Relaxed point defects in Sc2Ti2O7 (C2/m)

Each is one defect in a periodic cell, named by the atoms that it adds and removes. Nearby atoms may have rearranged, and its site needn't be the most stable one. Unless it was free, the lattice is the bulk crystal's, which may come from another functional.

Mg in place of one Sc atom (MgO42Sc11Ti12, charge +1), loosely relaxed in r2SCAN:
66
Lattice="-0.9268 8.8922 5.0868 -0.9268 -8.8922 5.0868 9.5466 4.4461 -0.0084" pbc="T T T"
Sc 3.305 1.531 0.102
O 1.4 1.505 0.882
O 4.445 2.919 0.996
O 3.485 -0.052 1.35
O 6.535 4.423 1.364
Ti 1.276 0.009 1.971
Ti 4.446 4.445 2.012
O 9.095 4.543 2.424
O 2.742 4.435 2.593
O 6.008 0.031 2.683
Ti 1.09 -4.179 2.904
Ti 1.002 4.44 3.049
Ti 4.235 0.002 3.103
Ti 7.393 4.421 3.055
O 2.104 0.031 3.676
O 5.292 4.423 3.717
O 8.431 8.893 3.72
O 8.496 -0.092 3.752
O 0.113 -5.487 3.886
O 0.954 -2.726 3.951
O 0.963 2.884 4.033
O 7.415 2.869 4.027
O 0.952 6.019 4.002
O 4.156 7.322 4.041
O 7.327 -2.897 4.12
O 4.181 -1.521 4.09
O 4.186 1.554 4.053
O 7.371 5.921 4.104
Sc -0.909 2.761 5.049
Sc 2.257 7.181 5.035
Sc 8.623 10.6 5.006
Sc 5.449 -2.779 5.112
Sc 2.278 -1.621 5.094
Sc 2.259 1.675 5.061
Sc 5.47 2.767 5.082
Sc 5.426 6.074 5.052
Sc 5.444 11.691 5.055
Sc -0.902 -2.768 5.181
Mg 8.475 -1.841 5.372
O 6.679 7.386 6.025
O 6.69 10.403 6.042
O 3.502 -2.92 6.097
O 0.379 -1.561 6.148
O 6.74 1.532 6.088
O 0.372 1.574 6.13
O 3.55 2.875 6.107
O 3.439 5.905 6.096
O 6.662 -1.606 6.242
O 0.397 7.296 6.154
O 2.444 0.012 6.431
O -0.738 4.507 6.39
O -0.75 -4.479 6.463
O 5.585 4.46 6.458
Ti 6.7 8.879 7.012
Ti 0.325 0.017 7.1
Ti 6.697 -0.015 7.103
Ti 3.549 4.393 7.098
O 4.972 0.048 7.623
O 8.15 4.49 7.579
O 1.824 4.18 7.835
Ti 3.268 -0.014 8.141
Ti 6.44 4.52 8.183
O 1.145 0.022 8.805
O 4.334 4.456 8.805
O 3.265 1.503 9.168
O 6.432 2.963 9.153

Mg in place of one Sc atom (MgO42Sc11Ti12, charge +3, atomic moments summing to 1.7 μB), loosely relaxed in r2SCAN:
66
Lattice="-0.9268 8.8922 5.0868 -0.9268 -8.8922 5.0868 9.5466 4.4461 -0.0084" pbc="T T T"
Sc 3.406 1.496 0.145
O 4.597 2.691 1.244
O 6.529 4.44 1.376
O 3.032 -0.064 1.513
Ti 4.554 4.32 2.05
O -0.342 0.05 2.308
O 2.686 4.273 2.42
Ti 1.213 -0.776 2.461
O 5.849 -0.059 2.49
Ti 0.964 -4.067 2.866
Ti 0.884 4.446 3.012
Ti 7.475 4.466 3.013
Ti 4.148 -0.008 3.137
O 8.615 0.083 3.646
O 0.901 -2.355 3.701
O 8.482 8.827 3.677
O 5.235 4.445 3.76
O 2.076 -0.006 3.913
O 0.975 6.04 3.88
O 7.216 -2.823 4.01
O 1.101 2.936 4.021
O 7.389 2.969 4.018
O 7.381 5.953 4.022
O 1.349 -5.866 4.138
O 4.105 -1.553 4.109
O 4.184 1.5 4.142
O 4.152 7.302 4.079
O 0.507 -6.518 4.948
Mg 8.138 -1.393 4.974
Sc 8.602 10.504 4.961
Sc 5.377 -2.819 5.053
Sc 8.567 1.739 5.11
Sc -0.904 2.709 5.078
Sc 5.42 2.812 5.121
Sc 5.438 6.101 5.118
Sc 2.232 7.135 5.069
Sc 5.514 11.639 5.095
Sc 2.267 -1.633 5.249
Sc 2.276 1.676 5.161
O 3.383 -3.088 6.102
O 6.484 -1.448 6.084
O 0.37 1.507 6.114
O 6.717 1.593 6.087
O 3.506 5.975 6.146
O 6.761 7.34 6.078
O 6.769 10.373 6.095
O 0.356 -1.592 6.166
O 3.519 2.922 6.175
O 0.449 6.849 6.234
O -0.809 -4.439 6.393
O -0.681 4.389 6.361
O 2.453 -0.019 6.541
O 5.602 4.466 6.481
Ti 6.633 0.044 7.082
Ti 3.503 4.45 7.149
Ti 6.658 8.859 7.085
Ti 0.329 -0.021 7.155
O -1.379 0.069 7.663
O 4.991 0.134 7.77
O 1.767 4.502 7.808
Ti 3.267 -0.032 8.229
Ti 6.435 4.511 8.182
O 4.317 4.394 8.84
O 1.154 -0.004 8.887
O 6.456 2.956 9.189
O 3.266 1.5 9.254

Mg in place of one Sc atom (MgO42Sc11Ti12, atomic moments summing to 0.8 μB), loosely relaxed in r2SCAN:
66
Lattice="-0.9268 8.8922 5.0868 -0.9268 -8.8922 5.0868 9.5466 4.4461 -0.0084" pbc="T T T"
O 1.297 1.587 0.865
O 4.494 2.863 1.077
O 3.379 -0.015 1.362
O 6.544 4.445 1.369
Ti 1.257 0.085 1.937
Ti 4.436 4.433 2.018
O -0.456 0.114 2.509
O 5.921 -0.012 2.606
O 2.718 4.427 2.553
Ti 0.931 -4.342 3.042
Ti 4.174 0.006 3.084
Ti 0.985 4.443 3.055
Ti 7.383 4.456 3.063
O 8.54 -0.099 3.729
O 2.071 0.035 3.679
O 5.258 4.451 3.728
O 8.426 8.893 3.722
O 1.313 -5.911 3.943
O 0.945 -2.8 3.988
O 0.967 2.897 4.05
O 7.373 2.903 4.04
O 7.317 -2.901 4.075
O 4.146 -1.531 4.07
O 4.165 1.554 4.059
O 0.966 5.99 4.052
O 7.325 5.986 4.077
O 4.163 7.347 4.082
Sc 2.327 -7.263 5.119
Sc 5.431 -2.78 5.089
Sc 2.252 -1.646 5.072
Sc 8.615 1.638 5.097
Sc 2.24 1.661 5.068
Sc 5.446 2.777 5.073
Sc 5.438 6.107 5.086
Sc 2.235 7.216 5.068
Sc 8.621 7.219 5.062
Sc 8.611 10.572 5.063
Sc 5.456 11.659 5.109
Mg 8.468 -1.673 5.179
O 3.495 -2.937 6.08
O 0.346 -1.573 6.125
O 6.644 -1.546 6.146
O 0.34 1.515 6.086
O 6.702 1.533 6.078
O 3.528 2.87 6.128
O 3.458 5.945 6.121
O 6.71 7.347 6.116
O 0.324 7.402 6.084
O 6.716 10.406 6.13
O 2.437 -0.009 6.437
O -0.731 4.458 6.42
O -0.767 -4.452 6.461
O 5.587 4.455 6.464
Ti 0.322 -0.016 7.095
Ti 6.688 -0.007 7.091
Ti 3.557 4.409 7.096
Ti 6.697 8.862 7.127
O 4.967 0.026 7.646
O 8.149 4.451 7.61
O 1.778 4.422 7.66
Ti 3.254 -0.009 8.157
Ti 6.439 4.483 8.19
O 1.156 -0.01 8.8
O 4.306 4.423 8.818
O 3.26 1.527 9.163
O 6.416 2.928 9.175

Mg in place of one Sc atom (MgO42Sc11Ti12, charge +2, atomic moments summing to 0.8 μB), loosely relaxed in r2SCAN:
66
Lattice="-0.9268 8.8922 5.0868 -0.9268 -8.8922 5.0868 9.5466 4.4461 -0.0084" pbc="T T T"
Sc 3.408 1.509 0.146
O 4.578 2.751 1.193
O 6.574 4.433 1.36
O 3.013 -0.066 1.503
Ti 4.442 4.367 2.054
O -0.348 0.032 2.315
Ti 1.201 -0.787 2.491
O 5.841 -0.028 2.48
O 2.693 4.315 2.454
Ti 0.975 -4.01 2.819
Ti 0.974 4.406 3.004
Ti 7.437 4.449 3.013
Ti 4.138 0.001 3.124
O 8.622 0.097 3.642
O 0.909 -2.35 3.748
O 5.27 4.443 3.732
O 8.45 8.833 3.68
O 2.073 0.01 3.919
O 0.965 6.006 3.922
O 7.263 -2.822 4.005
O 7.397 2.945 4.03
O 7.383 5.95 4.015
O 4.113 -1.544 4.077
O 4.175 1.513 4.129
O 0.99 2.896 4.068
O 4.136 7.294 4.069
O 1.354 -5.82 4.154
O 0.504 -6.515 4.938
Sc 8.601 10.479 4.941
Mg 8.149 -1.38 4.965
Sc 5.39 -2.81 5.071
Sc 8.583 1.724 5.143
Sc -0.893 2.705 5.059
Sc 5.432 2.807 5.102
Sc 5.441 6.096 5.093
Sc 2.217 7.121 5.069
Sc 5.506 11.66 5.111
Sc 2.241 1.698 5.15
Sc 2.299 -1.636 5.265
O 3.505 -3.012 6.095
O 6.511 -1.445 6.062
O 6.726 1.597 6.107
O 3.509 5.979 6.139
O 6.729 7.333 6.079
O 6.756 10.361 6.082
O 0.383 -1.605 6.187
O 0.36 1.502 6.157
O 3.513 2.934 6.15
O 0.439 6.77 6.307
O -0.815 -4.466 6.406
O -0.716 4.371 6.356
O 2.454 -0.013 6.543
O 5.594 4.463 6.473
Ti 6.652 0.031 7.088
Ti 3.513 4.452 7.138
Ti 6.659 8.85 7.078
Ti 0.331 -0.03 7.168
O -1.387 0.014 7.646
O 4.986 0.112 7.749
O 1.761 4.489 7.783
Ti 3.277 -0.031 8.225
Ti 6.435 4.512 8.18
O 4.32 4.405 8.829
O 1.146 -0.01 8.897
O 6.464 2.974 9.207
O 3.268 1.497 9.254

Mg in place of one Sc atom (MgO112Sc31Ti32, charge -1), relaxed in r2SCAN:
176
Lattice="1.8537 8.8922 -10.1736 -1.8537 8.8922 10.1736 10.8751 0 10.1624" pbc="T T T"
Ti 3.106 8.921 -8.181
O 1.392 8.868 -7.6
O 3.936 8.903 -6.455
Sc 4.108 7.23 -5.1
Sc 4.107 10.561 -5.099
Sc 0.929 11.667 -5.093
O 2.198 7.357 -4.073
O 2.204 10.434 -4.063
O 1.109 4.435 -3.732
O 4.292 8.891 -3.728
O 1.109 13.335 -3.722
Ti 2.184 8.894 -3.077
Ti 8.553 8.895 -3.077
O 6.828 8.892 -2.552
O 0.465 8.897 -2.544
O 3.646 13.334 -2.546
Ti 1.908 4.421 -1.998
Ti 5.111 8.891 -2.019
Ti 1.926 13.336 -2.014
O 3.002 8.893 -1.368
O 9.36 8.888 -1.369
O 1.909 2.897 -1.038
O 1.92 5.972 -1.009
O 5.091 7.35 -1.029
O 5.096 10.43 -1.025
O 1.909 11.796 -1.023
O 1.91 14.875 -1.028
Mg 0.004 2.779 0.002
Sc 6.364 6.113 -0.004
Sc 3.177 7.216 -0.006
Sc 9.552 7.227 -0.01
Sc 3.185 10.558 -0.004
Sc 9.589 10.571 -0.008
Sc 0 11.672 0
Sc 6.377 11.665 -0.003
Sc 0 15.017 0
O 1.265 1.54 1.02
O 4.451 2.907 1.016
O 4.459 5.987 1.019
O 1.27 7.354 1.016
O 7.637 7.351 1.015
O 1.275 10.431 1.016
O 7.646 10.432 1.019
O 4.459 11.796 1.018
O 4.456 14.875 1.016
O 1.271 16.256 1
O 0.179 4.449 1.373
O 6.548 4.442 1.356
O 3.366 8.892 1.359
O 9.731 8.882 1.36
O 0.183 13.337 1.365
O 6.551 13.338 1.359
Ti 4.434 4.443 2.009
Ti 1.254 8.887 2.005
Ti 7.627 8.893 2.004
Ti 4.443 13.337 2.009
O -0.465 8.896 2.543
O 5.903 8.894 2.536
O 2.721 13.335 2.54
O 2.724 4.447 2.551
Ti 0.99 4.438 3.057
Ti 7.362 4.443 3.066
Ti 4.185 8.891 3.068
Ti 10.553 8.883 3.068
Ti 1 13.335 3.074
Ti 7.38 13.343 3.07
O 5.259 4.445 3.72
O 2.074 8.888 3.716
O 8.433 8.889 3.72
O 5.255 13.34 3.72
O 0.978 5.988 4.049
O 4.168 1.543 4.057
O 0.977 2.896 4.059
O 7.346 2.905 4.058
O 7.348 5.98 4.062
O 4.165 7.35 4.058
O 10.519 7.338 4.059
O 4.167 10.431 4.059
O 10.528 10.42 4.07
O 0.982 11.794 4.06
O 7.348 11.8 4.064
O 0.982 14.873 4.066
O 7.347 14.883 4.066
O 4.165 16.243 4.055
Sc 5.438 2.776 5.081
Sc -0.924 6.106 5.078
Sc 5.437 6.113 5.081
Sc 11.798 6.106 5.084
Sc 2.25 7.217 5.077
Sc 8.625 7.218 5.085
Sc 2.254 10.556 5.083
Sc 8.621 10.556 5.079
Sc -0.929 11.668 5.094
Sc 5.438 11.672 5.081
Sc 5.437 15.009 5.082
O 6.708 1.545 6.106
O 3.528 2.905 6.104
O 9.898 2.896 6.103
O 3.527 5.981 6.101
O 9.898 5.989 6.113
O 0.353 7.339 6.102
O 6.708 7.351 6.104
O 0.349 10.422 6.095
O 6.709 10.432 6.104
O 3.527 11.8 6.098
O 9.891 11.795 6.102
O 3.528 14.883 6.099
O 9.894 14.874 6.097
O 6.71 16.244 6.108
O 5.615 4.444 6.443
O 2.441 8.888 6.443
O 8.801 8.888 6.447
O 5.621 13.34 6.443
Ti 3.513 4.443 7.096
Ti 9.884 4.44 7.105
Ti 0.322 8.883 7.094
Ti 6.69 8.891 7.095
Ti 3.495 13.342 7.093
Ti 9.875 13.336 7.089
O 8.149 4.448 7.608
O 4.972 8.894 7.627
O 1.785 13.343 7.61
O 8.154 13.335 7.623
Ti 6.441 4.444 8.153
Ti 3.247 8.893 8.158
Ti 9.62 8.888 8.157
Ti 6.432 13.336 8.154
O 4.327 4.442 8.807
O 10.695 4.455 8.787
O 1.144 8.884 8.802
O 7.508 8.892 8.803
O 4.324 13.338 8.803
O 10.692 13.338 8.798
O 9.611 1.543 9.144
O 6.424 2.907 9.146
O 6.417 5.987 9.144
O 3.237 7.351 9.147
O 9.604 7.355 9.147
O 3.23 10.432 9.143
O 9.601 10.431 9.147
O 6.415 11.796 9.145
O 6.42 14.874 9.146
O 9.604 16.259 9.164
Sc 4.511 6.113 10.166
Sc 10.873 6.072 10.162
Sc 1.324 7.227 10.172
Sc 7.698 7.216 10.169
Sc 1.287 10.57 10.17
Sc 7.689 10.557 10.167
Sc 4.499 11.665 10.166
O 8.962 2.892 11.209
O 8.957 5.97 11.169
O 5.783 7.35 11.191
O 5.781 10.43 11.189
O 8.965 11.796 11.185
O 8.966 14.874 11.189
O 1.516 8.887 11.532
O 7.873 8.892 11.531
Ti 8.966 4.42 12.162
Ti 5.765 8.89 12.182
Ti 8.949 13.336 12.177
O 7.236 4.458 12.726
O 4.048 8.891 12.715
O 7.229 13.334 12.708
Ti 2.322 8.894 13.24
Ti 8.691 8.894 13.24
O 9.766 4.435 13.895
O 6.583 8.892 13.891
O 9.766 13.336 13.884
O 8.675 7.356 14.234
O 8.672 10.434 14.226
Sc 6.768 7.231 15.263
Sc 6.768 10.562 15.262
O 6.94 8.903 16.618
O 9.484 8.871 17.766
Ti 7.77 8.924 18.345
